Relaxed structures from a DFT study of bis(1-dimethylamino-2-methyl-2-propoxo)germanium adsorbed on hydroxylated α-Al2O3(0001), with 15.3 bridging OH per nm²

They can include metastable forms and reference structures, such as a clean host or a free molecule. Learned potentials proposed many of the starting structures, and made any amorphous part.

The free adsorbate (C12GeH28N2O2), relaxed in r2SCAN+rVV10:
45
C12GeH28N2O2
Ge 1.221 0.107 0.334
O 0.033 -0.51 1.616
C -1.122 0.225 1.957
C -2.346 -0.377 1.26
C -1.32 0.129 3.472
C -0.974 1.703 1.487
N 0.429 2.055 1.238
C 1.188 2.264 2.471
C 0.543 3.213 0.354
H -2.183 -0.374 0.182
H -3.252 0.193 1.483
H -2.497 -1.404 1.6
H -1.373 -0.923 3.758
H -0.494 0.585 4.017
H -2.247 0.619 3.778
H -1.419 2.393 2.219
H -1.491 1.826 0.536
H 0.744 3.063 3.079
H 1.211 1.34 3.044
H 2.212 2.537 2.216
H 0.03 2.992 -0.58
H 1.598 3.397 0.143
H 0.115 4.113 0.814
O -0.009 0.54 -1.018
C 0.04 -0.192 -2.22
C -1.211 0.148 -3.027
C 1.278 0.207 -3.032
C -0.013 -1.697 -1.878
N 0.942 -2.075 -0.834
C 2.221 -2.537 -1.364
C 0.395 -3.081 0.073
H -1.221 1.215 -3.251
H -2.108 -0.09 -2.452
H -1.242 -0.404 -3.97
H 1.179 1.251 -3.334
H 2.186 0.13 -2.433
H 1.394 -0.404 -3.931
H 0.117 -2.315 -2.78
H -1.014 -1.891 -1.487
H 2.636 -1.809 -2.055
H 2.925 -2.668 -0.542
H 2.11 -3.496 -1.891
H 0.182 -4.023 -0.454
H 1.117 -3.278 0.866
H -0.51 -2.697 0.536

A slab (Al49C12GeH49N2O86), relaxed in r2SCAN+rVV10 with the first 35 atoms held:
199
Lattice="12.5758 0 0 -6.2879 10.891 0 0 0 31" pbc="T T F"
Al 0.001 0 5
Al 8.085 1.556 5
Al 3.594 3.112 5
Al -0.897 4.668 5
Al 7.187 6.224 5
Al 2.696 7.78 5
Al -1.796 9.335 5
O 11.002 0.59 5.137
O 1.299 1.069 5.137
O 3.871 1.453 5.137
O 6.511 2.146 5.137
O 9.383 2.625 5.137
O -0.621 3.009 5.137
O 2.019 3.702 5.137
O 4.892 4.181 5.137
O 7.464 4.565 5.137
O -2.472 5.258 5.137
O 0.401 5.737 5.137
O 2.972 6.121 5.137
O 5.612 6.814 5.137
O -4.091 7.293 5.137
O -1.519 7.677 5.137
O 1.121 8.369 5.137
O 3.994 8.848 5.137
O 6.565 9.233 5.137
O -3.37 9.925 5.137
O -0.498 10.404 5.137
O 2.074 10.789 5.137
Al 5.391 1.038 6.002
Al 0.899 2.594 6.002
Al 8.984 4.149 6.002
Al 4.492 5.705 6.002
Al 0.001 7.261 6.002
Al -4.49 8.817 6.002
Al 3.594 10.373 6.002
Al 2.696 0.52 6.281
Al 10.78 2.075 6.282
Al 6.288 3.632 6.281
Al 1.798 5.186 6.281
Al -2.694 6.742 6.28
Al 5.391 8.299 6.281
Al 0.898 9.854 6.28
O 4.274 0.065 7.278
O 6.788 0.559 7.281
O 9.594 0.932 7.282
O -0.215 1.62 7.282
O 2.3 2.114 7.281
O 5.105 2.488 7.281
O 7.868 3.178 7.281
O 10.383 3.67 7.278
O 0.618 4.043 7.28
O 3.376 4.734 7.28
O 5.891 5.228 7.277
O 8.703 5.6 7.278
O -1.112 6.285 7.282
O 1.399 6.783 7.277
O 4.207 7.158 7.276
O 6.971 7.845 7.279
O -3.092 8.338 7.276
O -0.284 8.712 7.278
O 2.476 9.404 7.281
O 4.991 9.896 7.278
O -4.774 10.268 7.278
Al 2.697 7.78 8.147
Al -1.798 9.334 8.146
Al 8.082 1.559 8.153
Al 3.594 3.114 8.159
Al -0.893 4.66 8.153
Al 7.189 6.223 8.152
Al -6.286 10.888 8.15
Al 5.387 1.041 8.608
Al 0.903 2.591 8.616
Al 8.983 4.149 8.609
Al 4.49 5.71 8.612
Al 0 7.256 8.609
Al -4.496 8.815 8.61
Al 3.586 10.379 8.612
O 8.349 0.127 9.478
O 11.182 0.48 9.473
O 1.119 0.962 9.47
O 3.876 1.662 9.475
O 6.69 2.04 9.474
O 9.204 2.516 9.461
O -0.615 3.229 9.467
O 2.212 3.579 9.475
O 4.703 4.077 9.459
O 7.466 4.799 9.455
O -2.283 5.137 9.472
O 0.222 5.63 9.472
O 2.971 6.35 9.459
O 5.795 6.71 9.464
O 8.299 7.186 9.463
O -1.525 7.885 9.455
O 1.303 8.26 9.462
O 3.802 8.749 9.46
O 6.564 9.457 9.459
O -3.188 9.804 9.47
O -0.698 10.298 9.462
Al 2.704 0.507 10.392
Al 10.781 2.07 10.4
Al 6.289 3.663 10.387
Al 1.817 5.181 10.384
Al -2.696 6.721 10.38
Al 5.386 8.299 10.387
Al 0.873 9.856 10.376
Al 12.559 0.02 10.718
Al 8.076 1.589 10.721
Al 3.605 3.115 10.741
Al -0.903 4.681 10.727
Al 7.165 6.256 10.728
Al 2.667 7.815 10.713
Al -1.824 9.307 10.715
O -0.27 8.894 11.548
O 6.861 0.512 11.616
O 9.589 1.119 11.607
O -0.414 1.538 11.631
O 2.485 1.98 11.628
O 5.147 2.778 11.639
O 7.684 3.132 11.585
O -2.029 3.552 11.607
H 8.431 3.755 11.603
O 0.64 4.208 11.572
O 3.183 4.654 11.618
O 6.014 5.147 11.571
H 3.953 5.249 11.646
O 8.705 5.755 11.572
O -1.308 6.204 11.637
O 1.566 6.674 11.627
H -0.562 6.828 11.634
O 4.201 7.351 11.571
O 6.767 7.777 11.629
O -2.954 8.186 11.596
H 7.513 8.4 11.646
O 2.261 9.37 11.601
O 5.14 9.781 11.59
H 3.009 9.994 11.607
O -4.767 10.431 11.575
H 4.904 0.381 11.68
H 0.334 2.159 11.651
O -2.233 10.811 11.659
H 5.569 1.932 11.824
H -1.661 3.229 12.434
H 6.241 4.786 12.43
H 2.038 6.373 12.409
H -2.557 7.907 12.424
H 5.52 9.483 12.42
H 7.138 0.183 12.48
H 9.707 1.413 12.521
H 2.9 1.714 12.452
H 0.813 4.483 12.472
H 8.842 6.062 12.468
H 4.305 7.631 12.482
H -0.037 9.047 12.48
H -4.625 10.725 12.474
H 7.73 2.517 13.704
H 4.559 10.84 13.732
H -2.051 9.311 13.841
H 9.466 4.039 13.898
O 0.596 9.364 14.122
H -1.461 7.672 14.197
H 0.329 6.699 14.286
Ge 2.363 8.807 14.396
H 7.803 0.94 14.527
C 8.07 1.991 14.597
C -1.646 8.662 14.622
N 9.521 2.115 14.717
H 5.202 9.463 14.665
C 4.955 10.529 14.699
H 5.21 0.413 14.834
C 9.869 3.53 14.775
H -1.62 3.65 14.778
H 12.168 0.195 14.87
H 1.666 5.766 14.975
C 0.816 6.407 15.215
C -0.368 9.297 15.172
H -2.399 8.565 15.408
H 7.56 2.413 15.483
O 2.704 10.157 15.614
H 9.465 4.019 15.68
C -0.708 10.702 15.667
H 0.109 5.847 15.84
C 3.954 10.81 15.815
C 10.014 1.438 15.917
N 1.308 7.598 15.924
H 6.463 0.289 16.087
H 10.981 1.881 16.172
C 0.233 8.501 16.359
H -1.488 10.66 16.433
H 3.003 6.621 16.669
H 9.333 1.631 16.768
H -0.545 7.942 16.895
C 2.169 7.215 17.045
H 0.696 9.205 17.051
H 4.722 9.264 17.107
C 4.521 10.337 17.154
H 5.455 10.847 17.401
H 2.558 8.118 17.513
H 1.617 6.625 17.785
H 3.8 10.521 17.954

A slab (Al49C12GeH49N2O86), relaxed in r2SCAN+rVV10 with the first 35 atoms held:
199
Lattice="12.5758 0 0 -6.2879 10.891 0 0 0 31" pbc="T T F"
Al 0.001 0 5
Al 8.085 1.556 5
Al 3.594 3.112 5
Al -0.897 4.668 5
Al 7.187 6.224 5
Al 2.696 7.78 5
Al -1.796 9.335 5
O 11.002 0.59 5.137
O 1.299 1.069 5.137
O 3.871 1.453 5.137
O 6.511 2.146 5.137
O 9.383 2.625 5.137
O -0.621 3.009 5.137
O 2.019 3.702 5.137
O 4.892 4.181 5.137
O 7.464 4.565 5.137
O -2.472 5.258 5.137
O 0.401 5.737 5.137
O 2.972 6.121 5.137
O 5.612 6.814 5.137
O -4.091 7.293 5.137
O -1.519 7.677 5.137
O 1.121 8.369 5.137
O 3.994 8.848 5.137
O 6.565 9.233 5.137
O -3.37 9.925 5.137
O -0.498 10.404 5.137
O 2.074 10.789 5.137
Al 5.391 1.038 6.002
Al 0.899 2.594 6.002
Al 8.984 4.149 6.002
Al 4.492 5.705 6.002
Al 0.001 7.261 6.002
Al -4.49 8.817 6.002
Al 3.594 10.373 6.002
Al 2.695 0.519 6.281
Al 10.78 2.075 6.28
Al 6.288 3.63 6.282
Al 1.797 5.186 6.281
Al -2.695 6.742 6.28
Al 5.391 8.298 6.281
Al 0.899 9.854 6.28
O 4.274 0.066 7.279
O 6.788 0.56 7.277
O 9.597 0.933 7.277
O -0.218 1.621 7.279
O 2.297 2.115 7.278
O 5.105 2.488 7.281
O 7.868 3.177 7.282
O 10.381 3.67 7.279
O 0.614 4.044 7.279
O 3.377 4.731 7.283
O 5.89 5.225 7.281
O 8.7 5.6 7.281
O -1.115 6.288 7.28
O 1.399 6.782 7.278
O 4.209 7.154 7.279
O 6.97 7.841 7.28
O -3.093 8.337 7.277
O -0.284 8.711 7.277
O 2.478 9.399 7.279
O 4.99 9.894 7.276
O -4.775 10.267 7.277
Al 2.697 7.777 8.148
Al -1.796 9.335 8.146
Al 8.085 1.553 8.15
Al 3.592 3.109 8.157
Al -0.898 4.665 8.151
Al 7.187 6.22 8.153
Al -6.288 10.889 8.151
Al 5.384 1.04 8.613
Al 0.895 2.591 8.611
Al 8.978 4.149 8.614
Al 4.489 5.699 8.613
Al -0.003 7.261 8.609
Al -4.494 8.818 8.61
Al 3.591 10.373 8.61
O 8.362 0.119 9.459
O 11.184 0.476 9.468
O 1.104 0.96 9.458
O 3.864 1.673 9.469
O 6.691 2.034 9.473
O 9.198 2.519 9.467
O -0.622 3.232 9.467
O 2.2 3.588 9.469
O 4.704 4.071 9.473
O 7.462 4.787 9.47
O -2.29 5.145 9.472
O 0.212 5.632 9.466
O 2.97 6.343 9.463
O 5.794 6.697 9.473
O 8.298 7.19 9.47
O -1.522 7.898 9.46
O 1.302 8.255 9.467
O 3.803 8.739 9.46
O 6.558 9.448 9.453
O -3.184 9.812 9.463
O -0.684 10.299 9.459
Al 2.677 0.514 10.393
Al 10.783 2.068 10.387
Al 6.284 3.624 10.403
Al 1.796 5.182 10.38
Al -2.692 6.744 10.384
Al 5.387 8.294 10.376
Al 0.899 9.851 10.383
Al 12.56 0.011 10.724
Al 8.064 1.575 10.719
Al 3.572 3.118 10.735
Al -0.922 4.686 10.722
Al 7.167 6.242 10.726
Al 2.67 7.798 10.718
Al -1.816 9.36 10.709
O 4.076 0 11.619
O 6.943 0.434 11.594
H 4.815 0.634 11.623
O 9.603 1.098 11.572
O -0.424 1.534 11.634
O 2.419 2.001 11.593
O 5.107 2.666 11.598
O 7.667 3.093 11.634
O -2.039 3.55 11.619
O 0.618 4.219 11.579
O 3.173 4.662 11.616
O 6.047 5.111 11.614
H 3.929 5.275 11.62
O 8.71 5.771 11.574
O -1.318 6.211 11.633
O 1.547 6.666 11.61
H -0.564 6.825 11.648
O 4.21 7.32 11.576
O 6.767 7.769 11.635
O -2.93 8.226 11.619
H 7.506 8.403 11.627
O -0.28 8.882 11.564
O 2.277 9.319 11.627
O 5.131 9.768 11.591
H 3.03 9.933 11.643
O -4.767 10.43 11.55
H 0.346 2.13 11.653
H 8.421 3.706 11.653
H 7.346 0.13 12.411
H -1.613 3.249 12.425
H 6.436 4.785 12.43
H 1.957 6.383 12.43
H -2.471 7.938 12.414
H 5.532 9.48 12.414
H 9.749 1.387 12.473
H 2.674 1.701 12.469
H 5.234 2.898 12.528
H 0.761 4.528 12.473
H 8.878 6.061 12.47
H 4.357 7.64 12.466
H -0.179 9.165 12.475
H -4.554 10.574 12.488
H 3.164 3.785 13.691
H 6.229 1.27 13.767
H 4.86 5.337 13.909
H 5.959 10.737 13.923
H -4.264 8.067 14.233
H 6.529 9.074 14.189
O -3.97 10.728 14.172
Ge -2.208 10.157 14.407
H 3.233 2.217 14.538
C 3.489 3.272 14.597
C 6.655 0.97 14.725
N 4.933 3.421 14.745
C 6.361 10.043 14.665
H 0.632 10.8 14.688
C 5.259 4.84 14.795
H 6.344 4.976 14.812
H 7.573 1.546 14.87
H -2.923 7.097 14.862
H 0.68 1.769 14.986
C -3.766 7.732 15.142
C -4.921 10.633 15.229
H 2.954 3.7 15.467
H 5.614 9.919 15.453
O 4.431 0.564 15.68
H 4.836 5.333 15.691
C 1.054 1.129 15.788
H 8.108 7.149 15.75
C 5.671 1.241 15.857
N -3.257 8.887 15.895
C 5.418 2.757 15.954
H 1.951 1.577 16.212
H 6.375 3.216 16.22
C -4.323 9.778 16.376
H 0.287 1.065 16.565
H -1.568 7.862 16.582
H 4.723 2.939 16.795
H -5.105 9.2 16.887
C -2.387 8.454 16.99
H -3.853 10.444 17.1
H 0.181 10.6 17.146
C 6.264 0.781 17.19
H 7.199 1.297 17.419
H -1.978 9.335 17.483
H -2.937 7.847 17.718
H 5.555 0.965 18.001

A slab (Al49C12GeH49N2O86), relaxed in r2SCAN+rVV10 with the first 35 atoms held:
199
Lattice="12.5758 0 0 -6.2879 10.891 0 0 0 31" pbc="T T F"
Al 0.001 0 5
Al 8.085 1.556 5
Al 3.594 3.112 5
Al -0.897 4.668 5
Al 7.187 6.224 5
Al 2.696 7.78 5
Al -1.796 9.335 5
O 11.002 0.59 5.137
O 1.299 1.069 5.137
O 3.871 1.453 5.137
O 6.511 2.146 5.137
O 9.383 2.625 5.137
O -0.621 3.009 5.137
O 2.019 3.702 5.137
O 4.892 4.181 5.137
O 7.464 4.565 5.137
O -2.472 5.258 5.137
O 0.401 5.737 5.137
O 2.972 6.121 5.137
O 5.612 6.814 5.137
O -4.091 7.293 5.137
O -1.519 7.677 5.137
O 1.121 8.369 5.137
O 3.994 8.848 5.137
O 6.565 9.233 5.137
O -3.37 9.925 5.137
O -0.498 10.404 5.137
O 2.074 10.789 5.137
Al 5.391 1.038 6.002
Al 0.899 2.594 6.002
Al 8.984 4.149 6.002
Al 4.492 5.705 6.002
Al 0.001 7.261 6.002
Al -4.49 8.817 6.002
Al 3.594 10.373 6.002
Al 2.696 0.52 6.28
Al 10.78 2.075 6.28
Al 6.288 3.632 6.281
Al 1.799 5.187 6.281
Al -2.694 6.742 6.28
Al 5.39 8.299 6.282
Al 0.898 9.853 6.281
O 4.274 0.065 7.277
O 6.788 0.56 7.28
O 9.595 0.933 7.282
O -0.215 1.62 7.279
O 2.301 2.115 7.28
O 5.106 2.489 7.278
O 7.869 3.179 7.279
O 10.384 3.669 7.276
O 0.618 4.043 7.278
O 3.377 4.735 7.281
O 5.891 5.229 7.278
O 8.701 5.6 7.279
O -1.113 6.285 7.281
O 1.4 6.784 7.28
O 4.207 7.16 7.28
O 6.97 7.845 7.281
O -3.092 8.336 7.276
O -0.285 8.709 7.279
O 2.475 9.403 7.285
O 4.99 9.895 7.278
O -4.775 10.267 7.277
Al -0.893 4.662 8.148
Al -1.797 9.335 8.146
Al -6.287 10.889 8.148
Al 8.082 1.56 8.15
Al 3.598 3.114 8.159
Al 7.188 6.222 8.154
Al 2.696 7.78 8.156
Al 5.391 1.037 8.607
Al 0.907 2.592 8.611
Al 8.981 4.151 8.608
Al 4.489 5.711 8.614
Al 0 7.256 8.611
Al -4.497 8.812 8.61
Al 3.583 10.378 8.614
O 8.347 0.128 9.476
O 11.186 0.478 9.467
O 1.117 0.963 9.463
O 3.88 1.662 9.471
O 6.693 2.052 9.464
O 9.202 2.522 9.461
O -0.616 3.227 9.461
O 2.214 3.579 9.473
O 4.703 4.079 9.462
O 7.467 4.796 9.462
O -2.286 5.133 9.471
O 0.224 5.624 9.463
O 2.972 6.352 9.466
O 5.795 6.71 9.469
O 8.299 7.184 9.466
O -1.526 7.88 9.465
O 1.297 8.259 9.474
O 3.8 8.753 9.471
O 6.563 9.456 9.464
O -3.192 9.799 9.464
O -0.695 10.287 9.455
Al 2.702 0.508 10.382
Al 10.785 2.071 10.379
Al 6.29 3.663 10.39
Al 1.817 5.179 10.385
Al -2.7 6.714 10.396
Al 5.385 8.302 10.391
Al 0.88 9.859 10.395
Al 12.559 0.02 10.716
Al 8.071 1.591 10.716
Al 3.601 3.113 10.742
Al -0.902 4.676 10.714
Al 7.167 6.255 10.729
Al 2.661 7.817 10.731
Al -1.834 9.287 10.71
H 4.924 0.389 11.556
O 6.84 0.517 11.559
O 9.604 1.101 11.56
O -0.413 1.542 11.627
O 2.488 1.975 11.623
H 0.34 2.158 11.64
O 5.147 2.775 11.638
O 7.68 3.111 11.625
O -2.024 3.549 11.62
O 0.638 4.2 11.566
O 3.182 4.649 11.622
O 6.021 5.144 11.583
O 8.699 5.763 11.585
O -1.306 6.195 11.608
O 1.553 6.665 11.618
H -0.565 6.825 11.614
O 4.203 7.347 11.579
O 6.765 7.777 11.632
O -2.956 8.187 11.612
H 7.517 8.393 11.648
O -0.281 8.896 11.577
O 2.246 9.35 11.628
O 5.15 9.787 11.618
O -4.763 10.446 11.572
O -2.209 10.813 11.614
H 8.426 3.734 11.657
H 3.949 5.247 11.651
H 2.989 9.976 11.653
H 5.561 1.916 11.775
H -1.592 3.227 12.416
H 6.292 4.775 12.426
H 1.974 6.371 12.43
H 5.57 9.497 12.431
H 6.883 0.303 12.506
H 9.757 1.378 12.462
H 2.879 1.72 12.468
H 0.812 4.462 12.469
H 8.83 6.106 12.47
H 4.368 7.63 12.478
H -2.676 7.928 12.501
H -0.142 9.167 12.489
H -4.637 10.793 12.457
H -0.649 6.916 13.739
H -3.965 9.237 13.704
H -2.255 5.269 13.795
H 8.708 0.254 13.892
H 7.986 1.855 14.111
O 6.066 0.032 14.168
H 6.122 2.715 14.238
Ge 4.262 0.47 14.453
C 8.246 0.926 14.62
C -1.062 7.407 14.619
H -0.886 8.477 14.561
H 8.798 5.473 14.687
C -2.708 5.698 14.69
N -2.497 7.143 14.686
C -4.439 9.445 14.664
H -4.818 10.472 14.668
H 4.682 3.523 14.838
H 7.282 8.77 14.758
H 1.597 9.153 14.949
C 5.587 2.997 15.143
C 7.024 0.219 15.21
H 8.983 1.14 15.399
H -0.546 7.025 15.52
H -2.26 5.218 15.58
O -2.276 10.012 15.693
H 6.21 3.657 15.757
C -3.461 9.229 15.816
C 1.186 9.757 15.761
N 5.209 1.794 15.906
C -3.086 7.737 15.888
H -4.011 7.194 16.102
H 0.345 9.23 16.208
C 6.366 1.013 16.368
H 1.964 9.893 16.518
H 3.443 2.657 16.623
H -2.413 7.59 16.754
H 7.095 1.668 16.863
C 4.317 2.138 17.017
H 5.978 0.306 17.101
C -4.127 9.604 17.14
H -4.411 10.658 17.117
H -5.027 9.012 17.324
H 3.999 1.221 17.51
H 4.821 2.791 17.738
H -3.431 9.451 17.968

A slab (Al49C12GeH49N2O86), relaxed in r2SCAN+rVV10 with the first 35 atoms held:
199
Lattice="12.5758 0 0 -6.2879 10.891 0 0 0 31" pbc="T T F"
Al 0.001 0 5
Al 8.085 1.556 5
Al 3.594 3.112 5
Al -0.897 4.668 5
Al 7.187 6.224 5
Al 2.696 7.78 5
Al -1.796 9.335 5
O 11.002 0.59 5.137
O 1.299 1.069 5.137
O 3.871 1.453 5.137
O 6.511 2.146 5.137
O 9.383 2.625 5.137
O -0.621 3.009 5.137
O 2.019 3.702 5.137
O 4.892 4.181 5.137
O 7.464 4.565 5.137
O -2.472 5.258 5.137
O 0.401 5.737 5.137
O 2.972 6.121 5.137
O 5.612 6.814 5.137
O -4.091 7.293 5.137
O -1.519 7.677 5.137
O 1.121 8.369 5.137
O 3.994 8.848 5.137
O 6.565 9.233 5.137
O -3.37 9.925 5.137
O -0.498 10.404 5.137
O 2.074 10.789 5.137
Al 5.391 1.038 6.002
Al 0.899 2.594 6.002
Al 8.984 4.149 6.002
Al 4.492 5.705 6.002
Al 0.001 7.261 6.002
Al -4.49 8.817 6.002
Al 3.594 10.373 6.002
Al 2.696 0.52 6.28
Al 10.78 2.076 6.282
Al 6.289 3.631 6.283
Al 1.796 5.186 6.281
Al -2.694 6.742 6.281
Al 5.39 8.297 6.28
Al 0.899 9.855 6.28
O 4.277 0.067 7.276
O 6.792 0.564 7.277
O 9.601 0.934 7.278
O -0.215 1.62 7.283
O 2.297 2.112 7.28
O 5.107 2.489 7.279
O 7.869 3.18 7.284
O 10.382 3.672 7.28
O 0.614 4.043 7.279
O 3.376 4.73 7.282
O 5.89 5.225 7.281
O 8.698 5.603 7.283
O -1.115 6.288 7.28
O 1.398 6.782 7.276
O 4.207 7.154 7.278
O 6.969 7.843 7.282
O -3.094 8.337 7.276
O -0.284 8.711 7.274
O 2.478 9.402 7.277
O 4.992 9.893 7.279
O -4.778 10.266 7.279
Al 2.694 7.777 8.147
Al -1.795 9.335 8.143
Al 8.09 1.559 8.153
Al 3.595 3.109 8.155
Al -0.898 4.667 8.154
Al 7.185 6.22 8.157
Al 6.286 10.888 8.151
Al 5.396 1.042 8.608
Al 0.894 2.59 8.613
Al 8.981 4.156 8.62
Al 4.485 5.698 8.612
Al -0.004 7.26 8.61
Al -4.493 8.817 8.605
Al 3.592 10.376 8.608
O -3.18 9.818 9.45
O 8.368 0.126 9.46
O 11.191 0.475 9.469
O 1.113 0.95 9.469
O 3.873 1.677 9.46
O 6.695 2.039 9.475
O 9.202 2.523 9.469
O -0.62 3.231 9.469
O 2.2 3.582 9.47
O 4.703 4.071 9.472
O 7.466 4.794 9.478
O -2.294 5.153 9.478
O 0.213 5.63 9.461
O 2.964 6.341 9.46
O 5.789 6.696 9.471
O 8.287 7.2 9.481
O -1.518 7.899 9.459
O 1.303 8.258 9.462
O 3.796 8.74 9.455
O 6.56 9.441 9.471
O -0.67 10.299 9.45
Al 2.705 0.512 10.365
Al 10.79 2.07 10.394
Al 6.283 3.629 10.408
Al 1.791 5.179 10.38
Al -2.698 6.765 10.416
Al 5.354 8.281 10.37
Al 0.915 9.86 10.388
Al 12.568 0.003 10.724
Al 8.07 1.584 10.723
Al 3.57 3.115 10.733
Al -0.927 4.701 10.725
Al 7.166 6.248 10.731
Al 2.648 7.796 10.718
Al -1.763 9.347 10.704
O 4.092 0 11.581
O 6.942 0.445 11.59
H 4.827 0.638 11.601
O 9.608 1.105 11.575
O -0.405 1.519 11.64
O 2.424 1.974 11.589
O 5.102 2.671 11.604
O 7.668 3.101 11.635
O -2.036 3.551 11.616
O 0.613 4.216 11.579
O 3.167 4.657 11.612
O 6.041 5.114 11.611
H 3.922 5.269 11.614
O 8.699 5.817 11.608
O -1.331 6.221 11.622
O 1.537 6.66 11.611
O 4.181 7.311 11.567
O -2.889 8.261 11.632
H -3.687 8.807 11.629
O -0.242 8.878 11.552
O 2.287 9.326 11.622
O 5.12 9.774 11.581
H 3.047 9.932 11.632
O -4.744 10.362 11.578
H 0.353 2.129 11.66
H 8.419 3.717 11.67
H -0.602 6.86 11.681
O 6.689 7.747 11.661
H 7.284 8.506 11.694
H 7.302 0.146 12.427
H -1.63 3.275 12.441
H 6.421 4.802 12.437
H 1.954 6.381 12.429
H 9.75 1.388 12.478
H 2.7 1.686 12.464
H 5.218 2.932 12.528
H 0.753 4.536 12.47
H 8.902 6.213 12.457
H 4.356 7.602 12.462
H -0.192 9.129 12.477
H 5.424 9.521 12.454
H -4.514 10.61 12.496
H 3.128 3.831 13.688
H 6.433 1.511 13.796
H 4.767 5.452 13.863
H 6.139 10.649 13.963
H -3.943 8.08 14.134
H 6.777 8.998 14.147
O -3.787 10.743 14.129
Ge -1.971 10.294 14.335
H 3.272 2.276 14.546
C 3.482 3.34 14.595
H -2.46 7.244 14.567
H 7.12 0.158 14.732
N 4.92 3.554 14.728
C 6.591 9.943 14.664
C 6.817 1.208 14.771
C 5.182 4.987 14.759
H 6.259 5.174 14.779
H 7.707 1.811 14.974
C -3.339 7.746 14.974
H 0.806 1.678 15.075
C -4.698 10.566 15.211
H 2.937 3.752 15.466
H 5.876 9.763 15.47
H 4.732 5.472 15.646
H -3.913 7.048 15.596
O 4.577 0.686 15.653
C 1.236 1.024 15.836
N -2.907 8.907 15.768
C 5.773 1.428 15.863
C 5.44 2.929 15.945
H 2.128 1.493 16.248
H 6.37 3.442 16.208
C -4.029 9.689 16.305
H -1.133 7.982 16.375
H 0.5 0.894 16.635
H 4.734 3.084 16.782
C -1.983 8.495 16.826
H -4.762 9.026 16.784
H -3.604 10.344 17.066
C 6.345 1.007 17.218
H 0.341 10.844 17.183
H -1.629 9.382 17.349
H 7.231 1.589 17.483
H -2.471 7.817 17.536
H 5.593 1.138 18

The free adsorbate (C12GeH28N2O2), relaxed in r2SCAN+rVV10:
45
C12GeH28N2O2
Ge 0.391 -0.399 -1.138
O -1.418 -0.049 -0.934
C -2.174 -0.665 0.085
C -2.38 0.315 1.243
C -3.541 -1.04 -0.493
C -1.418 -1.912 0.633
N -0.394 -2.383 -0.307
C -0.96 -3.103 -1.449
C 0.62 -3.193 0.366
H -1.408 0.642 1.615
H -2.935 -0.148 2.064
H -2.944 1.183 0.897
H -4.011 -0.145 -0.903
H -3.454 -1.771 -1.296
H -4.195 -1.452 0.279
H -2.122 -2.723 0.873
H -0.888 -1.633 1.543
H -0.149 -3.438 -2.094
H -1.542 -3.973 -1.119
H -1.598 -2.432 -2.02
H 1.068 -2.6 1.16
H 1.395 -3.462 -0.353
H 0.188 -4.113 0.781
O 0.939 -0.172 0.643
C 1.824 0.882 0.934
C 1.911 1.015 2.453
C 3.221 0.572 0.383
C 1.221 2.192 0.38
N 0.782 2.067 -1.012
C 1.801 2.475 -1.974
C -0.454 2.802 -1.266
H 2.3 0.089 2.879
H 0.92 1.196 2.874
H 2.572 1.834 2.747
H 3.621 -0.297 0.909
H 3.182 0.317 -0.676
H 3.912 1.407 0.522
H 1.918 3.035 0.503
H 0.336 2.404 0.982
H 2.735 1.953 -1.789
H 1.465 2.226 -2.981
H 1.987 3.557 -1.921
H -0.316 3.883 -1.117
H -0.77 2.626 -2.295
H -1.237 2.429 -0.61
